Relaxed structures from a DFT study of Mo((CH3)3CN)2Cl2 adsorbed on Mo(110)

They can include metastable forms and reference structures, such as a clean host or a free molecule. Learned potentials proposed many of the starting structures, and made any amorphous part.

A slab (C8Cl2H18Mo101N2), relaxed in rev-vdW-DF2 with the first 50 atoms held:
131
Lattice="13.6343 0 0 -4.5448 12.8545 0 0 0 25" pbc="T T F"
Mo 0 0 6
Mo 2.727 0 6
Mo 5.454 0 6
Mo 8.181 0 6
Mo 10.907 0 6
Mo -0.909 2.571 6
Mo 1.818 2.571 6
Mo 4.545 2.571 6
Mo 7.272 2.571 6
Mo 9.998 2.571 6
Mo -1.818 5.142 6
Mo 0.909 5.142 6
Mo 3.636 5.142 6
Mo 6.363 5.142 6
Mo 9.089 5.142 6
Mo -2.727 7.713 6
Mo 0 7.713 6
Mo 2.727 7.713 6
Mo 5.454 7.713 6
Mo 8.181 7.713 6
Mo -3.636 10.284 6
Mo -0.909 10.284 6
Mo 1.818 10.284 6
Mo 4.545 10.284 6
Mo 7.272 10.284 6
Mo 0.909 1.286 8.226
Mo 3.636 1.286 8.226
Mo 6.363 1.286 8.226
Mo 9.089 1.286 8.226
Mo 11.816 1.286 8.226
Mo 0 3.856 8.226
Mo 2.727 3.856 8.226
Mo 5.454 3.856 8.226
Mo 8.181 3.856 8.226
Mo 10.907 3.856 8.226
Mo -0.909 6.427 8.226
Mo 1.818 6.427 8.226
Mo 4.545 6.427 8.226
Mo 7.272 6.427 8.226
Mo 9.999 6.427 8.226
Mo -1.818 8.998 8.226
Mo 0.909 8.998 8.226
Mo 3.636 8.998 8.226
Mo 6.363 8.998 8.226
Mo 9.089 8.998 8.226
Mo -2.727 11.569 8.226
Mo 0 11.569 8.226
Mo 2.727 11.569 8.226
Mo 5.454 11.569 8.226
Mo 8.181 11.569 8.226
Mo 0.001 -0.001 10.446
Mo 1.822 2.569 10.442
Mo 9.977 2.585 10.427
Mo 3.64 5.137 10.448
Mo 6.346 5.152 10.443
Mo 5.458 7.71 10.447
Mo 7.271 10.284 10.443
Mo 2.729 0.003 10.454
Mo 10.882 0.017 10.478
Mo 7.281 2.544 10.463
Mo 4.552 2.573 10.463
Mo 12.7 2.586 10.475
Mo 0.911 5.138 10.456
Mo 9.116 5.143 10.462
Mo -1.808 5.16 10.452
Mo -2.715 7.719 10.453
Mo 0.003 7.715 10.464
Mo 2.728 7.714 10.46
Mo 8.181 7.706 10.46
Mo -0.911 10.285 10.464
Mo 1.814 10.279 10.463
Mo 4.551 10.281 10.456
Mo 9.996 10.28 10.453
Mo 0.905 12.845 10.45
Mo 3.627 12.837 10.454
Mo 0.918 1.276 12.589
Mo 3.616 1.273 12.583
Mo 6.367 1.278 12.608
Mo 11.863 1.256 12.563
Mo 0.052 3.831 12.584
Mo 2.733 3.851 12.6
Mo 5.392 3.887 12.631
Mo 8.17 3.861 12.561
Mo -0.909 6.421 12.599
Mo 1.842 6.427 12.58
Mo 4.549 6.425 12.605
Mo 9.989 6.431 12.605
Mo 7.221 6.477 12.631
Mo -1.814 9.014 12.587
Mo 0.906 9.003 12.601
Mo 3.638 8.977 12.584
Mo 6.371 8.991 12.589
Mo 9.098 9.021 12.58
Mo 5.479 11.528 12.612
Mo -2.721 11.569 12.603
Mo -0.011 11.564 12.59
Mo 2.723 11.564 12.575
Mo 8.201 11.565 12.579
Mo 9.11 1.23 12.817
Mo 10.968 3.87 12.807
Cl 6.535 2.941 14.73
Mo 9.273 3.103 14.735
Cl 8.488 5.773 14.736
N 9.217 1.163 14.814
N 11.046 3.901 14.799
H -0.478 5.728 14.799
H 5.294 11.288 14.884
H 2.926 11.949 15.147
H 0.015 3.338 15.29
H -2.025 6.498 15.371
H 6.632 12.33 15.519
C -1.224 5.789 15.631
C 5.624 11.944 15.726
C 9.164 0.223 15.946
C 11.846 4.394 15.933
C 3.203 12.497 16.069
H 7.001 0.434 16.224
C -0.637 3.411 16.182
H 12.615 2.4 16.389
H -0.669 6.189 16.494
H 5.67 11.273 16.599
H 3.15 11.784 16.906
H -0.015 3.74 17.029
H 10.158 5.243 17.035
C 9.519 0.966 17.242
H 10.554 1.336 17.204
C 10.955 4.499 17.184
H 8.835 1.818 17.4
H 10.498 3.527 17.424
H 9.424 0.301 18.113
H 11.55 4.808 18.057

A slab (C8Cl2H18Mo101N2), relaxed in rev-vdW-DF2 with the first 50 atoms held:
131
Lattice="13.6343 0 0 -4.5448 12.8545 0 0 0 25" pbc="T T F"
Mo 0 0 6
Mo 2.727 0 6
Mo 5.454 0 6
Mo 8.181 0 6
Mo 10.907 0 6
Mo -0.909 2.571 6
Mo 1.818 2.571 6
Mo 4.545 2.571 6
Mo 7.272 2.571 6
Mo 9.998 2.571 6
Mo -1.818 5.142 6
Mo 0.909 5.142 6
Mo 3.636 5.142 6
Mo 6.363 5.142 6
Mo 9.089 5.142 6
Mo -2.727 7.713 6
Mo 0 7.713 6
Mo 2.727 7.713 6
Mo 5.454 7.713 6
Mo 8.181 7.713 6
Mo -3.636 10.284 6
Mo -0.909 10.284 6
Mo 1.818 10.284 6
Mo 4.545 10.284 6
Mo 7.272 10.284 6
Mo 0.909 1.286 8.226
Mo 3.636 1.286 8.226
Mo 6.363 1.286 8.226
Mo 9.089 1.286 8.226
Mo 11.816 1.286 8.226
Mo 0 3.856 8.226
Mo 2.727 3.856 8.226
Mo 5.454 3.856 8.226
Mo 8.181 3.856 8.226
Mo 10.907 3.856 8.226
Mo -0.909 6.427 8.226
Mo 1.818 6.427 8.226
Mo 4.545 6.427 8.226
Mo 7.272 6.427 8.226
Mo 9.999 6.427 8.226
Mo -1.818 8.998 8.226
Mo 0.909 8.998 8.226
Mo 3.636 8.998 8.226
Mo 6.363 8.998 8.226
Mo 9.089 8.998 8.226
Mo -2.727 11.569 8.226
Mo 0 11.569 8.226
Mo 2.727 11.569 8.226
Mo 5.454 11.569 8.226
Mo 8.181 11.569 8.226
Mo 0.002 0.003 10.449
Mo 3.621 5.146 10.442
Mo 6.388 5.162 10.445
Mo 2.728 7.714 10.448
Mo 8.18 7.732 10.441
Mo 1.826 10.277 10.443
Mo 0.89 12.839 10.448
Mo 2.712 0.005 10.453
Mo 8.186 0.001 10.456
Mo 10.894 0.007 10.458
Mo 4.544 2.549 10.474
Mo 1.819 2.557 10.461
Mo 7.285 2.576 10.474
Mo 9.979 2.582 10.492
Mo 12.72 2.568 10.454
Mo -1.812 5.132 10.452
Mo 0.91 5.13 10.452
Mo 9.105 5.155 10.451
Mo -2.725 7.715 10.466
Mo -0.002 7.704 10.454
Mo 5.454 7.718 10.456
Mo -3.637 10.288 10.463
Mo -0.913 10.273 10.462
Mo 4.547 10.284 10.451
Mo 7.271 10.284 10.455
Mo 5.445 3.919 12.525
Mo 10.015 6.435 12.543
Mo 0.001 11.509 12.544
Mo 6.36 1.165 12.628
Mo 0.942 1.286 12.602
Mo 11.818 1.267 12.566
Mo 0.021 3.848 12.593
Mo 2.682 3.891 12.644
Mo 10.952 3.862 12.624
Mo -0.905 6.433 12.597
Mo 7.246 6.448 12.604
Mo 1.764 6.457 12.585
Mo 4.478 6.474 12.623
Mo -1.833 9 12.592
Mo 0.906 8.984 12.599
Mo 3.635 8.98 12.601
Mo 6.375 8.997 12.593
Mo 9.097 9.024 12.592
Mo 2.757 11.512 12.592
Mo -2.738 11.594 12.583
Mo 5.449 11.564 12.591
Mo 8.174 11.572 12.59
Mo 3.69 1.327 12.724
Mo 8.203 3.803 12.74
Mo 9.091 1.272 12.756
N 5.094 1.334 14.409
N 8.437 2.383 14.461
Mo 6.428 2.89 14.575
H 11.143 3.162 14.743
Cl 4.214 4.583 14.66
Cl 7.519 5.332 14.865
H -0.658 11.644 14.955
H 10.621 0.794 15.106
H 1.786 11.805 15.242
H 10.024 4.496 15.318
H 2.814 0.143 15.414
C 10.421 3.496 15.537
C 4.945 0.565 15.698
C 9.311 2.449 15.699
C -0.799 12.474 15.68
C 9.963 1.08 15.948
H 7.105 0.364 15.99
C 1.657 12.596 16.004
H 9.212 0.285 16.06
H 11.041 3.561 16.446
H 3.773 2.17 16.603
H -0.924 12.001 16.668
C 4.703 1.618 16.798
H 10.582 1.109 16.859
H 5.528 2.358 16.857
C 8.485 2.805 16.949
H 8.013 3.795 16.873
H 1.575 12.106 16.988
H 7.716 2.044 17.145
H 4.64 1.146 17.79
H 9.144 2.827 17.832

A slab (C8Cl2H18Mo101N2), relaxed in rev-vdW-DF2 with the first 50 atoms held:
131
Lattice="13.6343 0 0 -4.5448 12.8545 0 0 0 25" pbc="T T F"
Mo 0 0 6
Mo 2.727 0 6
Mo 5.454 0 6
Mo 8.181 0 6
Mo 10.907 0 6
Mo -0.909 2.571 6
Mo 1.818 2.571 6
Mo 4.545 2.571 6
Mo 7.272 2.571 6
Mo 9.998 2.571 6
Mo -1.818 5.142 6
Mo 0.909 5.142 6
Mo 3.636 5.142 6
Mo 6.363 5.142 6
Mo 9.089 5.142 6
Mo -2.727 7.713 6
Mo 0 7.713 6
Mo 2.727 7.713 6
Mo 5.454 7.713 6
Mo 8.181 7.713 6
Mo -3.636 10.284 6
Mo -0.909 10.284 6
Mo 1.818 10.284 6
Mo 4.545 10.284 6
Mo 7.272 10.284 6
Mo 0.909 1.286 8.226
Mo 3.636 1.286 8.226
Mo 6.363 1.286 8.226
Mo 9.089 1.286 8.226
Mo 11.816 1.286 8.226
Mo 0 3.856 8.226
Mo 2.727 3.856 8.226
Mo 5.454 3.856 8.226
Mo 8.181 3.856 8.226
Mo 10.907 3.856 8.226
Mo -0.909 6.427 8.226
Mo 1.818 6.427 8.226
Mo 4.545 6.427 8.226
Mo 7.272 6.427 8.226
Mo 9.999 6.427 8.226
Mo -1.818 8.998 8.226
Mo 0.909 8.998 8.226
Mo 3.636 8.998 8.226
Mo 6.363 8.998 8.226
Mo 9.089 8.998 8.226
Mo -2.727 11.569 8.226
Mo 0 11.569 8.226
Mo 2.727 11.569 8.226
Mo 5.454 11.569 8.226
Mo 8.181 11.569 8.226
Mo 0 0 10.443
Mo 8.16 0.016 10.427
Mo 1.822 2.568 10.447
Mo 4.529 2.583 10.443
Mo 3.642 5.139 10.448
Mo 5.456 7.71 10.442
Mo 7.273 10.283 10.446
Mo 2.733 0.002 10.46
Mo 10.883 0.018 10.477
Mo -0.904 2.566 10.456
Mo 7.3 2.571 10.463
Mo 10.012 2.586 10.454
Mo -1.814 5.147 10.463
Mo 0.908 5.14 10.46
Mo 6.363 5.134 10.463
Mo 9.097 5.149 10.451
Mo -2.728 7.714 10.464
Mo -0.001 7.709 10.464
Mo 2.732 7.712 10.456
Mo 8.178 7.71 10.455
Mo -3.633 10.287 10.453
Mo -0.911 10.271 10.453
Mo 1.804 10.268 10.453
Mo 4.522 10.302 10.475
Mo 0.916 12.829 10.462
Mo 0.917 1.28 12.59
Mo 3.57 1.318 12.63
Mo 6.354 1.292 12.56
Mo 11.863 1.273 12.609
Mo 0.021 3.861 12.584
Mo 2.731 3.853 12.605
Mo 5.405 3.904 12.631
Mo 8.187 3.855 12.608
Mo 10.911 3.86 12.576
Mo -0.914 6.428 12.601
Mo 1.826 6.404 12.579
Mo 4.552 6.424 12.6
Mo 7.277 6.45 12.583
Mo 10 6.44 12.589
Mo -1.831 8.989 12.587
Mo 0.916 9.001 12.599
Mo 3.677 8.958 12.584
Mo 6.374 8.992 12.59
Mo 9.092 8.993 12.603
Mo 5.497 11.534 12.562
Mo -2.746 11.554 12.58
Mo -0.006 11.576 12.605
Mo 8.19 11.552 12.579
Mo 9.149 1.285 12.816
Mo 2.735 11.509 12.809
Cl 4.66 0.36 14.732
Mo 7.44 0.514 14.735
Cl 6.679 3.148 14.734
N 9.25 1.213 14.813
H 1.731 8.827 14.805
N 2.732 11.431 14.801
H 12.038 1.444 14.911
H 10.707 3.511 15.112
H 4.149 9.183 15.307
H 0.479 10.018 15.371
C 1.418 9.508 15.635
H 6.898 12.733 15.586
C 11.502 0.962 15.764
C 10.114 1.581 15.947
C 2.536 10.515 15.938
C 10.236 3.109 16.031
H 9.252 3.585 16.142
C 3.852 9.771 16.196
H 4.669 10.478 16.407
H 1.23 8.852 16.5
H 12.141 1.148 16.642
H 10.875 3.398 16.879
H 3.751 9.077 17.044
H 1.154 11.814 17.029
C 9.494 1.052 17.249
C 2.126 11.323 17.184
H 4.92 12.807 17.242
H 8.469 1.442 17.378
H 2.879 12.089 17.422
H 10.082 1.373 18.121
H 2.039 10.663 18.06

A slab (C8Cl2H18Mo101N2), relaxed in rev-vdW-DF2 with the first 50 atoms held:
131
Lattice="13.6343 0 0 -4.5448 12.8545 0 0 0 25" pbc="T T F"
Mo 0 0 6
Mo 2.727 0 6
Mo 5.454 0 6
Mo 8.181 0 6
Mo 10.907 0 6
Mo -0.909 2.571 6
Mo 1.818 2.571 6
Mo 4.545 2.571 6
Mo 7.272 2.571 6
Mo 9.998 2.571 6
Mo -1.818 5.142 6
Mo 0.909 5.142 6
Mo 3.636 5.142 6
Mo 6.363 5.142 6
Mo 9.089 5.142 6
Mo -2.727 7.713 6
Mo 0 7.713 6
Mo 2.727 7.713 6
Mo 5.454 7.713 6
Mo 8.181 7.713 6
Mo -3.636 10.284 6
Mo -0.909 10.284 6
Mo 1.818 10.284 6
Mo 4.545 10.284 6
Mo 7.272 10.284 6
Mo 0.909 1.286 8.226
Mo 3.636 1.286 8.226
Mo 6.363 1.286 8.226
Mo 9.089 1.286 8.226
Mo 11.816 1.286 8.226
Mo 0 3.856 8.226
Mo 2.727 3.856 8.226
Mo 5.454 3.856 8.226
Mo 8.181 3.856 8.226
Mo 10.907 3.856 8.226
Mo -0.909 6.427 8.226
Mo 1.818 6.427 8.226
Mo 4.545 6.427 8.226
Mo 7.272 6.427 8.226
Mo 9.999 6.427 8.226
Mo -1.818 8.998 8.226
Mo 0.909 8.998 8.226
Mo 3.636 8.998 8.226
Mo 6.363 8.998 8.226
Mo 9.089 8.998 8.226
Mo -2.727 11.569 8.226
Mo 0 11.569 8.226
Mo 2.727 11.569 8.226
Mo 5.454 11.569 8.226
Mo 8.181 11.569 8.226
Mo 5.48 0.015 10.44
Mo 8.204 0.034 10.412
Mo 10.924 0.02 10.429
Mo 0.905 5.125 10.436
Mo 6.357 5.146 10.448
Mo -0.006 7.694 10.444
Mo 4.539 10.31 10.433
Mo 9.993 10.289 10.45
Mo -0.904 2.568 10.46
Mo 1.822 2.572 10.454
Mo 4.554 2.561 10.457
Mo 7.266 2.587 10.457
Mo 10.004 2.582 10.463
Mo 3.632 5.147 10.468
Mo 9.086 5.141 10.455
Mo 11.81 5.134 10.455
Mo 2.696 7.713 10.488
Mo 5.433 7.728 10.485
Mo 8.171 7.72 10.451
Mo 10.895 7.711 10.451
Mo -0.897 10.275 10.484
Mo 1.822 10.263 10.493
Mo 7.254 10.282 10.461
Mo -4.537 12.847 10.454
Mo -1.805 12.84 10.463
Mo 9.117 1.304 12.534
Mo 3.647 1.242 12.59
Mo 0.911 1.299 12.588
Mo 11.837 1.297 12.594
Mo 5.46 3.822 12.604
Mo 0.012 3.86 12.598
Mo 2.707 3.866 12.571
Mo 8.178 3.866 12.601
Mo 10.913 3.862 12.599
Mo 4.622 6.347 12.623
Mo -0.925 6.385 12.554
Mo 7.279 6.423 12.596
Mo 9.977 6.419 12.595
Mo 1.827 6.47 12.648
Mo -1.877 8.959 12.575
Mo 6.388 8.951 12.63
Mo 9.068 8.999 12.589
Mo 5.455 11.579 12.586
Mo 8.18 11.57 12.575
Mo 2.769 11.683 12.573
Mo 6.303 1.311 12.671
Mo 3.572 8.984 12.732
Mo -2.803 11.596 12.655
Mo -0.03 11.551 12.668
Mo 0.782 8.905 12.778
N 2.284 8.127 14.242
N -0.022 10.314 14.348
Mo 2.031 10.263 14.518
Cl 5.157 10.034 14.619
H -2.831 10.503 14.598
H 3.957 5.944 14.733
H -2.01 12.145 14.895
Cl 2.415 12.795 14.9
H 1.614 5.524 15.166
H 4.778 7.486 15.28
C -2.194 11.124 15.29
H -1.703 8.396 15.367
C 3.972 6.771 15.491
C 2.592 7.438 15.56
C -0.873 10.403 15.587
H 0.523 6.759 15.818
C 1.546 6.365 15.881
C -1.199 9.011 16.134
H -2.81 11.231 16.197
H 0.011 12.272 16.291
H 4.208 6.259 16.438
H -0.294 8.477 16.446
H 3.346 9.291 16.49
C -0.142 11.245 16.649
C 2.622 8.477 16.692
H 1.712 5.957 16.891
H 1.624 8.899 16.881
H 0.843 10.826 16.916
H -1.868 9.089 17.005
H 2.954 8.015 17.635
H -0.738 11.279 17.574
